Relaxed structures from a DFT study of atomic N adsorbed on Si-terminated C49-TiSi2(021) (axes a < c < b)

They can include metastable forms and reference structures, such as a clean host or a free molecule. Learned potentials proposed many of the starting structures, and made any amorphous part.

A slab (NSi60Ti30), relaxed in rev-vdW-DF2 with the first 50 atoms held:
91
Lattice="11.7086 0 0 -1.6479 11.592 0 0 0 22.5" pbc="T T F"
Si 1.822 2.099 6
Si 10.859 4.418 6
Si 8.188 6.736 6
Si 5.517 9.055 6
Si 2.845 11.373 6
Si 8.806 2.053 6.371
Si 6.135 4.371 6.371
Si 3.464 6.689 6.371
Si 0.793 9.008 6.371
Si 9.83 11.326 6.371
Ti 7.108 0.096 7.026
Ti 4.437 2.414 7.026
Ti 1.766 4.732 7.026
Ti -0.906 7.051 7.026
Ti 8.132 9.369 7.026
Ti 11.299 2.226 7.299
Ti 8.627 4.544 7.299
Ti 5.956 6.863 7.299
Ti 3.285 9.181 7.299
Ti 0.614 11.499 7.299
Si 9.6 0.269 7.954
Si 6.929 2.587 7.954
Si 4.258 4.906 7.954
Si 1.586 7.224 7.954
Si -1.085 9.543 7.954
Si 4.876 0.222 8.325
Si 2.205 2.541 8.325
Si -0.466 4.859 8.325
Si 8.571 7.177 8.325
Si 5.9 9.496 8.325
Si 0.732 0.844 9.162
Si 9.77 3.162 9.162
Si 7.098 5.481 9.162
Si 4.427 7.799 9.162
Si 1.756 10.117 9.162
Si 7.717 0.797 9.533
Si 5.045 3.115 9.533
Si 2.374 5.434 9.533
Si -0.297 7.752 9.533
Si 8.74 10.07 9.533
Ti 3.347 1.158 10.188
Ti 0.676 3.477 10.188
Ti 9.713 5.795 10.188
Ti 7.042 8.114 10.188
Ti 4.371 10.432 10.188
Ti 10.209 0.97 10.46
Ti 7.538 3.289 10.46
Ti 4.866 5.607 10.46
Ti 2.195 7.926 10.46
Ti -0.476 10.244 10.46
Si 5.843 1.338 11.131
Si 3.172 3.658 11.137
Si 0.504 5.974 11.137
Si 9.54 8.291 11.131
Si 6.858 10.6 11.16
Si 1.146 1.325 11.516
Si 10.188 3.64 11.516
Si 7.517 5.958 11.506
Si 4.821 8.252 11.485
Si 2.169 10.599 11.506
Si 8.72 1.942 12.327
Si 6.046 4.27 12.329
Si 3.35 6.559 12.326
Si 0.706 8.905 12.329
Si 9.732 11.225 12.327
Si 3.927 1.831 12.811
Si 1.269 4.16 12.823
Si 10.297 6.464 12.811
Si 7.631 8.773 12.795
Si 4.941 11.108 12.795
Ti 11.261 2.182 13.349
Ti 8.581 4.497 13.336
Ti 5.901 6.84 13.338
Ti 3.27 9.123 13.338
Ti 0.574 11.447 13.336
Ti 6.463 2.058 13.605
Ti 3.814 4.372 13.606
Ti 1.12 6.71 13.606
Ti 10.165 9.007 13.605
Ti 7.484 11.322 13.649
Si 4.782 0.144 14.352
Si 2.13 2.454 14.364
Si -0.542 4.773 14.364
Si 8.507 7.074 14.352
Si 5.839 9.427 14.481
Si 8.896 2.154 14.64
Si 9.918 11.428 14.64
Si 6.216 4.49 14.653
Si 3.569 6.811 14.747
N 4.719 8.135 14.738
Si 0.899 9.104 14.653

A slab (NSi60Ti30), relaxed in rev-vdW-DF2 with the first 50 atoms held:
91
Lattice="11.7086 0 0 -1.6479 11.592 0 0 0 22.5" pbc="T T F"
Si 1.822 2.099 6
Si 10.859 4.418 6
Si 8.188 6.736 6
Si 5.517 9.055 6
Si 2.845 11.373 6
Si 8.806 2.053 6.371
Si 6.135 4.371 6.371
Si 3.464 6.689 6.371
Si 0.793 9.008 6.371
Si 9.83 11.326 6.371
Ti 7.108 0.096 7.026
Ti 4.437 2.414 7.026
Ti 1.766 4.732 7.026
Ti -0.906 7.051 7.026
Ti 8.132 9.369 7.026
Ti 11.299 2.226 7.299
Ti 8.627 4.544 7.299
Ti 5.956 6.863 7.299
Ti 3.285 9.181 7.299
Ti 0.614 11.499 7.299
Si 9.6 0.269 7.954
Si 6.929 2.587 7.954
Si 4.258 4.906 7.954
Si 1.586 7.224 7.954
Si -1.085 9.543 7.954
Si 4.876 0.222 8.325
Si 2.205 2.541 8.325
Si -0.466 4.859 8.325
Si 8.571 7.177 8.325
Si 5.9 9.496 8.325
Si 0.732 0.844 9.162
Si 9.77 3.162 9.162
Si 7.098 5.481 9.162
Si 4.427 7.799 9.162
Si 1.756 10.117 9.162
Si 7.717 0.797 9.533
Si 5.045 3.115 9.533
Si 2.374 5.434 9.533
Si -0.297 7.752 9.533
Si 8.74 10.07 9.533
Ti 3.347 1.158 10.188
Ti 0.676 3.477 10.188
Ti 9.713 5.795 10.188
Ti 7.042 8.114 10.188
Ti 4.371 10.432 10.188
Ti 10.209 0.97 10.461
Ti 7.538 3.289 10.461
Ti 4.866 5.607 10.461
Ti 2.195 7.926 10.461
Ti -0.476 10.244 10.461
Si 5.845 1.333 11.138
Si 3.172 3.651 11.136
Si 0.497 5.973 11.136
Si 9.534 8.293 11.138
Si 6.864 10.607 11.111
Si 1.156 1.318 11.506
Si 10.18 3.648 11.506
Si 7.511 5.948 11.516
Si 4.844 8.28 11.513
Si 2.161 10.592 11.516
Si 8.693 1.962 12.319
Si 6.042 4.253 12.322
Si 3.377 6.589 12.326
Si 0.689 8.899 12.322
Si 9.756 11.2 12.319
Si 3.931 1.825 12.822
Si 1.263 4.154 12.805
Si 10.29 6.467 12.822
Si 7.617 8.779 12.793
Si 4.948 11.095 12.793
Ti 11.256 2.177 13.327
Ti 5.91 6.81 13.337
Ti 3.239 9.128 13.337
Ti 8.608 4.491 13.358
Ti 0.563 11.473 13.358
Ti 6.481 2.043 13.63
Ti 3.798 4.375 13.611
Ti 1.126 6.695 13.611
Ti 10.148 9.023 13.63
Ti 7.474 11.309 13.555
Si 5.82 9.404 14.348
Si 4.819 0.126 14.36
Si 2.127 2.449 14.352
Si -0.546 4.769 14.352
Si 8.483 7.107 14.36
Si 6.22 4.476 14.631
Si 3.551 6.79 14.641
Si 0.885 9.107 14.631
N 10.295 1.07 14.836
Si 8.88 2.115 14.754
Si 9.88 11.407 14.754
